Relaxed point defects in Ba2Lu2O5 (Ima2)

Each is one defect in a periodic cell, named by the atoms that it adds and removes. Nearby atoms may have rearranged, and its site needn't be the most stable one. Unless it was free, the lattice is the bulk crystal's, which may come from another functional.

One O vacancy (Ba20Lu20O49), relaxed in r2SCAN:
89
Lattice="-8.2748 3.1561 9.1983 0 6.3122 18.3965 16.5497 6.3122 -12.2643" pbc="T T T"
O 14.241 5.865 -9.409
O 16.371 7.85 -7.704
O 12.404 7.197 -6.983
Ba 10.065 6.176 -6.09
O 8.082 4.706 -4.602
O 12.426 8.535 -3.96
O 10.54 5.906 -3.218
Lu 8.272 6.315 -3.091
O 8.083 4.769 -1.54
O 8.49 7.886 -1.549
O 4.137 5.337 -0.849
O 2.226 2.775 -0.256
Ba 6.465 6.358 0.012
Lu 8.074 9.434 -0.04
O 14.408 9.769 -0.024
Lu 4.117 3.512 0.215
Lu 12.519 9.078 0.187
O -0.094 1.582 1.536
O 8.443 7.927 1.501
O 4.12 4.121 2.214
O 6.004 6.746 2.906
Lu 8.257 6.319 3.027
O 2.269 6.725 2.956
Ba 1.751 3.075 3.085
Ba 6.468 9.333 3.132
Ba 10.019 9.604 3.095
Lu 4.142 5.901 3.282
O 0.183 4.761 4.582
O 8.439 7.86 4.584
O 8.047 11.069 4.584
O 4.135 5.396 5.315
O -2.282 3.575 5.909
O 5.987 9.052 5.977
O 10.532 9.852 5.968
Lu -0.024 3.154 6.097
Ba -1.784 6.184 6.144
Ba 1.774 6.445 6.144
Ba 6.494 6.44 6.146
Lu 8.262 9.465 6.11
Ba 10.041 12.469 6.106
Ba 14.772 12.463 6.069
Lu -4.139 2.723 6.285
Lu 4.129 9.914 6.335
O 0.164 4.702 7.644
O 8.097 11.013 7.646
O 4.147 10.412 8.374
O -2.249 5.913 9.037
O 2.272 6.718 9.031
O 10.586 12.168 8.979
Ba -6.5 3.307 9.116
Ba -1.795 3.297 9.232
Lu 0.004 6.302 9.164
Ba 1.771 9.346 9.206
Ba 6.514 9.342 9.211
Ba 10.071 9.563 9.203
Lu 8.354 12.606 9.171
Lu 4.132 5.865 9.39
Lu 12.398 13.059 9.374
O 0.189 4.755 10.715
O -0.204 7.859 10.714
O 8.164 11.063 10.722
O 8.525 14.179 10.708
O 4.125 11.768 11.429
O 2.26 9.087 12.084
O 6.006 9.094 12.074
Lu 8.289 9.482 12.238
Ba 6.524 12.749 12.239
Ba -1.801 6.135 12.262
Ba 1.763 6.477 12.255
Lu 4.131 9.93 12.434
O -0.205 7.913 13.764
O 8.446 14.222 13.769
O 4.135 10.364 14.478
O -6.047 5.919 15.217
O -2.262 5.889 15.168
O 2.265 6.736 15.183
O 6.004 13.025 15.192
Lu -0.002 6.312 15.272
Ba 1.774 9.346 15.334
Lu -4.147 6.715 15.512
Lu 4.133 12.175 15.522
O -0.223 7.858 16.837
O 0.158 11.073 16.854
O -4.134 7.195 17.554
O -2.272 9.866 18.277
Lu -0.002 9.46 18.36
O 0.197 11.012 19.922
O -4.144 8.582 20.636
Ba -1.79 9.657 21.455
